Relaxed crystal structures

Zr4As3 (I-43d), relaxed in r2SCAN+rVV10:
{"group": "I-43d", "cell": {"a": 8.139}, "sites": [["Zr", "16c", 0.0695, 0.0695, 0.0695], ["As", "12a", 0.375, 0, 0.25]]}

Zr4Sb3 (I-43d), relaxed in r2SCAN+rVV10:
{"group": "I-43d", "cell": {"a": 8.611}, "sites": [["Zr", "16c", 0.0775, 0.0775, 0.0775], ["Sb", "12a", 0.375, 0, 0.25]]}

Er4Sb3 (I-43d), relaxed in r2SCAN+rVV10:
{"group": "I-43d", "cell": {"a": 9.031}, "sites": [["Er", "16c", 0.0727, 0.0727, 0.0727], ["Sb", "12a", 0.375, 0, 0.25]]}

La4Sb3 (I-43d), relaxed in r2SCANh:
{"group": "I-43d", "cell": {"a": 9.713}, "sites": [["La", "16c", 0.0701, 0.0701, 0.0701], ["Sb", "12a", 0.375, 0, 0.25]]}
